Relaxed structures from a DFT study of NF3 adsorbed on Ru(0001), with a full layer of H in fcc hollows

They can include metastable forms and reference structures, such as a clean host or a free molecule. Learned potentials proposed many of the starting structures, and made any amorphous part.

A slab (F3H16NRu64), relaxed in r2SCAN+rVV10 with the first 32 atoms held:
84
Lattice="10.788 0 0 -5.394 9.3427 0 0 0 24" pbc="T T F"
Ru 0 1.557 5
Ru 2.697 1.557 5
Ru 5.394 1.557 5
Ru 8.091 1.557 5
Ru -1.349 3.893 5
Ru 1.349 3.893 5
Ru 4.045 3.893 5
Ru 6.743 3.893 5
Ru -2.697 6.229 5
Ru 0 6.229 5
Ru 2.697 6.229 5
Ru 5.394 6.229 5
Ru -4.045 8.564 5
Ru -1.349 8.564 5
Ru 1.349 8.564 5
Ru 4.045 8.564 5
Ru 1.349 0.779 7.126
Ru 4.045 0.779 7.126
Ru 6.743 0.779 7.126
Ru 9.44 0.779 7.126
Ru 0 3.114 7.126
Ru 2.697 3.114 7.126
Ru 5.394 3.114 7.126
Ru 8.091 3.114 7.126
Ru -1.349 5.45 7.126
Ru 1.349 5.45 7.126
Ru 4.045 5.45 7.126
Ru 6.743 5.45 7.126
Ru -2.697 7.786 7.126
Ru 0 7.786 7.126
Ru 2.697 7.786 7.126
Ru 5.394 7.786 7.126
Ru 0.005 1.555 9.232
Ru 2.702 1.555 9.233
Ru 5.399 1.554 9.232
Ru 8.096 1.555 9.233
Ru -1.344 3.89 9.233
Ru 1.353 3.89 9.232
Ru 4.05 3.89 9.233
Ru 6.748 3.89 9.232
Ru -2.692 6.225 9.231
Ru 0.005 6.226 9.232
Ru 2.702 6.226 9.233
Ru 5.399 6.226 9.233
Ru -4.041 8.561 9.233
Ru -1.343 8.562 9.233
Ru 1.354 8.561 9.233
Ru 4.051 8.562 9.233
Ru 1.354 0.775 11.336
Ru 4.054 0.775 11.335
Ru 6.749 0.774 11.338
Ru 9.448 0.774 11.338
Ru 0.008 3.109 11.338
Ru 2.705 3.11 11.338
Ru 5.401 3.109 11.338
Ru 8.099 3.11 11.338
Ru -1.341 5.446 11.337
Ru 1.356 5.446 11.337
Ru 4.053 5.446 11.337
Ru 6.751 5.446 11.337
Ru -2.69 7.779 11.336
Ru 0.008 7.781 11.338
Ru 2.705 7.781 11.337
Ru 5.402 7.781 11.338
H -1.338 2.33 12.374
H 1.361 2.331 12.374
H 4.055 2.337 12.372
H 6.751 2.329 12.375
H -2.686 4.665 12.374
H 0.009 4.665 12.372
H 2.707 4.665 12.374
H 5.405 4.665 12.372
H -4.035 7.002 12.374
H -1.337 7.002 12.373
H 1.358 7.001 12.374
H 4.056 7.001 12.374
H -5.384 9.336 12.375
H -2.693 9.332 12.356
H 0.015 9.332 12.372
H 2.707 9.338 12.373
N 3.633 0.483 14.938
F 2.322 0.911 15.046
F -1.909 8.453 15.016
F 4.13 0.783 16.19

A slab (F3H16NRu64), relaxed in rev-vdW-DF2 with the first 32 atoms held:
84
Lattice="10.8452 0 0 -5.4226 9.3922 0 0 0 24.1272" pbc="T T F"
Ru 0 1.565 5.027
Ru 2.711 1.565 5.027
Ru 5.423 1.565 5.027
Ru 8.134 1.565 5.027
Ru -1.356 3.914 5.027
Ru 1.356 3.914 5.027
Ru 4.066 3.914 5.027
Ru 6.779 3.914 5.027
Ru -2.711 6.262 5.027
Ru 0 6.262 5.027
Ru 2.711 6.262 5.027
Ru 5.423 6.262 5.027
Ru -4.066 8.609 5.027
Ru -1.356 8.609 5.027
Ru 1.356 8.609 5.027
Ru 4.066 8.609 5.027
Ru 1.356 0.783 7.164
Ru 4.066 0.783 7.164
Ru 6.779 0.783 7.164
Ru 9.49 0.783 7.164
Ru 0 3.131 7.164
Ru 2.711 3.131 7.164
Ru 5.423 3.131 7.164
Ru 8.134 3.131 7.164
Ru -1.356 5.479 7.164
Ru 1.356 5.479 7.164
Ru 4.066 5.479 7.164
Ru 6.779 5.479 7.164
Ru -2.711 7.827 7.164
Ru 0 7.827 7.164
Ru 2.711 7.827 7.164
Ru 5.423 7.827 7.164
Ru 0.005 1.563 9.28
Ru 2.717 1.563 9.28
Ru 5.428 1.563 9.281
Ru 8.139 1.563 9.28
Ru -1.351 3.911 9.281
Ru 1.361 3.911 9.281
Ru 4.072 3.911 9.281
Ru 6.783 3.911 9.281
Ru -2.706 6.259 9.281
Ru 0.005 6.259 9.281
Ru 2.716 6.259 9.281
Ru 5.428 6.258 9.28
Ru -4.062 8.607 9.28
Ru -1.351 8.607 9.281
Ru 1.361 8.607 9.281
Ru 4.072 8.607 9.28
Ru 1.363 0.779 11.394
Ru 4.073 0.779 11.396
Ru 6.786 0.779 11.396
Ru 9.496 0.779 11.393
Ru 0.007 3.127 11.396
Ru 2.718 3.126 11.396
Ru 5.429 3.127 11.396
Ru 8.141 3.126 11.396
Ru -1.349 5.475 11.396
Ru 1.362 5.475 11.396
Ru 4.074 5.476 11.396
Ru 6.784 5.476 11.396
Ru -2.705 7.823 11.396
Ru 0.007 7.823 11.396
Ru 2.718 7.823 11.396
Ru 5.429 7.822 11.393
H -1.345 2.344 12.44
H 1.364 2.343 12.441
H 4.076 2.343 12.441
H 6.788 2.342 12.441
H -2.703 4.691 12.44
H 0.009 4.69 12.441
H 2.721 4.691 12.44
H 5.432 4.691 12.441
H -4.057 7.04 12.441
H -1.347 7.039 12.441
H 1.366 7.039 12.441
H 4.075 7.04 12.441
H -5.413 9.387 12.429
H -2.703 9.386 12.441
H 0.009 9.388 12.44
H 2.72 9.385 12.44
F 0.911 0.741 15.219
F 9.586 0.664 15.169
F 5.315 8.215 15.21
N 10.679 0.081 15.822

A slab (F3H16NRu64), relaxed in vdW-DF2 with the first 32 atoms held:
84
Lattice="11.1785 0 0 -5.5893 9.6809 0 0 0 24.8688" pbc="T T F"
Ru 0 1.613 5.181
Ru 2.795 1.613 5.181
Ru 5.589 1.613 5.181
Ru 8.384 1.613 5.181
Ru -1.398 4.034 5.181
Ru 1.398 4.034 5.181
Ru 4.191 4.034 5.181
Ru 6.987 4.034 5.181
Ru -2.795 6.455 5.181
Ru 0 6.455 5.181
Ru 2.795 6.455 5.181
Ru 5.589 6.455 5.181
Ru -4.191 8.874 5.181
Ru -1.398 8.874 5.181
Ru 1.398 8.874 5.181
Ru 4.191 8.874 5.181
Ru 1.398 0.807 7.384
Ru 4.191 0.807 7.384
Ru 6.987 0.807 7.384
Ru 9.782 0.807 7.384
Ru 0 3.227 7.384
Ru 2.795 3.227 7.384
Ru 5.589 3.227 7.384
Ru 8.384 3.227 7.384
Ru -1.398 5.647 7.384
Ru 1.398 5.647 7.384
Ru 4.191 5.647 7.384
Ru 6.987 5.647 7.384
Ru -2.795 8.068 7.384
Ru 0 8.068 7.384
Ru 2.795 8.068 7.384
Ru 5.589 8.068 7.384
Ru 0.006 1.611 9.566
Ru 2.801 1.611 9.565
Ru 5.595 1.611 9.566
Ru 8.389 1.611 9.565
Ru -1.392 4.031 9.566
Ru 1.403 4.031 9.566
Ru 4.198 4.031 9.566
Ru 6.992 4.031 9.566
Ru -2.789 6.451 9.566
Ru 0.006 6.451 9.566
Ru 2.8 6.451 9.566
Ru 5.595 6.45 9.565
Ru -4.186 8.871 9.566
Ru -1.392 8.871 9.566
Ru 1.403 8.871 9.566
Ru 4.197 8.871 9.566
Ru 1.406 0.804 11.743
Ru 4.197 0.803 11.747
Ru 6.994 0.803 11.747
Ru 9.786 0.804 11.743
Ru 0.007 3.223 11.747
Ru 2.801 3.223 11.747
Ru 5.596 3.223 11.747
Ru 8.391 3.222 11.747
Ru -1.391 5.644 11.746
Ru 1.403 5.644 11.746
Ru 4.199 5.645 11.747
Ru 6.992 5.645 11.747
Ru -2.788 8.064 11.747
Ru 0.006 8.064 11.746
Ru 2.801 8.064 11.747
Ru 5.596 8.062 11.743
H -1.389 2.418 12.77
H 1.402 2.418 12.77
H 4.198 2.417 12.77
H 6.993 2.417 12.77
H -2.789 4.837 12.767
H 0.006 4.836 12.769
H 2.802 4.837 12.767
H 5.596 4.837 12.769
H -4.184 7.259 12.77
H -1.391 7.258 12.769
H 1.404 7.258 12.769
H 4.197 7.258 12.77
H -5.583 9.677 12.752
H -2.789 9.675 12.77
H 0.006 9.678 12.767
H 2.801 9.675 12.77
F 10.016 0.625 15.516
F 1.055 0.785 15.521
F 5.674 8.466 15.533
N -0.009 0.07 16.163
